Relaxed crystal structures

Ge3F8 (P21/c), relaxed in HSE06:
{"group": "P2_1/n", "cell": {"a": 5.318, "b": 5.242, "c": 11.797, "beta": 89.24}, "sites": [["Ge", "2a", 0, 0, 0], ["Ge", "4e", 0.4363, 0.3745, 0.1705], ["F", "4e", 0.1693, 0.2823, 0.0597], ["F", "4e", 0.2659, 0.8087, 0.0257], ["F", "4e", 0.8767, 0.931, 0.1387], ["F", "4e", 0.3311, 0.0633, 0.249]]}

GeO2 (P3121), relaxed in HSEsol:
{"group": "P3_121", "cell": {"a": 4.997, "c": 5.641}, "sites": [["Ge", "3a", 0.4532, 0, "1/3"], ["O", "6c", 0.3991, 0.2999, 0.2415]]}

BeGeN2 (P21), relaxed in HSE06:
{"group": "P2_1", "cell": {"a": 7.849, "b": 4.822, "c": 5.894, "beta": 101}, "sites": [["Ge", "2a", 0.894, 0, 0.2299], ["Ge", "2a", 0.2262, 0.0008, 0.055], ["Ge", "2a", 0.5593, -0.0002, 0.3905], ["Be", "2a", 0.8866, 0.0004, 0.721], ["Be", "2a", 0.2209, -0.0004, 0.5545], ["Be", "2a", 0.5544, 0.0006, 0.8894], ["N", "2a", 0.8932, 0.3861, 0.232], ["N", "2a", 0.2248, 0.387, 0.0606], ["N", "2a", 0.5591, 0.3858, 0.3819], ["N", "2a", 0.882, 0.3664, 0.7135], ["N", "2a", 0.2171, 0.3654, 0.5438], ["N", "2a", 0.5496, 0.3669, 0.8954]]}
